TiPtAg (I4mm)

This crystal was built from TiNiAg (I4mm; itself a constructed crystal) by replacing Ni by Pt.

Method
Our DFT code relaxed the cell in r2SCAN, with our DFT code's soft PAW datasets, plane waves to 500 eV, Gaussian smearing of 0.1 eV. That geometry also served for RPA@r2SCAN (VASP). A copy was also relaxed with the hybrid HSE06 (our DFT code) and PBEsol (our DFT code).

Computing times, on virtual CPUs of a shared AMD EPYC server
Method | k-points | One run
r2SCAN (our DFT code) | 11×11×11 | 30 s on 1 CPU
r2SCAN (VASP) | 11×11×11 | not given
PBEsol (our DFT code) | 11×11×11 | 22 s on 1 CPU
r2SCAN+SOC (VASP) | 11×11×11 | not given
SCAN+rVV10 (VASP) | 11×11×11 | not given
LAK (VASP) | 11×11×11 | not given
HSE06 (our DFT code) | 9×9×9 | 36 s on 4 CPUs
HSE12s (our DFT code) | 9×9×9 | 43 s on 4 CPUs
RPA@r2SCAN (VASP) | n/a | not given
PBEsol+DMFT (w2dynamics) | 18×18×18 | not given
One run is the wall time to compute the 3-atom cell from scratch, at fixed geometry with those k-points, plus any analysis of its bands, orbitals and charges, which differs between methods. The RPA's time for a cell covers about twenty starts of its program, on the primitive cell and several k-meshes, which count as one run. DMFT's k-points and times are for primitive cells, which can have fewer atoms, and one run covers its bands and all the iterations of its loop.

The RPA's numerical error is about 5 meV per atom in a crystal with a clear gap and 15 in one without, or at times three times that, so it doesn't resolve smaller differences. The Fermi velocity is from interpolated bands, which at times puts it 10 to 20% too low. HSE06 tends to make a metal's bands too wide and its moments too large, so a GGA is often nearer to measurement. The density of states is a broadened average over interpolated bands, and can be 20% or more from the value at the Fermi level itself.

Structure
The crystal is tetragonal (I4mm). Its primitive cell in POSCAR format:
TiPtAg
1.0
0 -3.3402 0
-3.3402 0 0
1.6701 -1.6701 -4.3455
Ti Pt Ag
1 1 1
Direct
0.0045 0.9955 0.991
0.3661 0.6339 0.2677
0.685 0.315 0.6301

Stability
At 0 K, r2SCAN finds no imaginary vibration at the zone centre.

Properties
Property | r2SCAN | HSE06 | PBEsol | RPA@r2SCAN
Formation energy (eV/atom) | −0.553 | −0.587 | −0.530 | −0.515
Volume per atom (Å³) | 16.16 | 16.10 | 15.79 | n/a
Bulk modulus (GPa) | n/a | 160 | 171 | n/a
Density of states at E_F (states/eV per atom) | 0.47 | 0.31 | 0.52 | n/a
Shear modulus (GPa) | n/a | 63 | 54 | n/a
Highest phonon at Γ (cm⁻¹) | 242 | 245 | 245 | n/a
Mean Fermi velocity (10⁵ m/s) | 3.8 | 5.4 | 3.4 | n/a

It has no band gap in r2SCAN. It has none in HSE06 or HSE12s either. The force field EAM has no result, as it relaxes the parent to another structure. Dynamical mean-field theory (PBEsol+DMFT in w2dynamics; U = 3.7 eV and J = 0.57 eV on Ti d) describes the paramagnet at 600 K. Such results depend on U and J. The paramagnet is a Fermi liquid. It has a mass enhancement of 1.1 and no large unscreened d moment.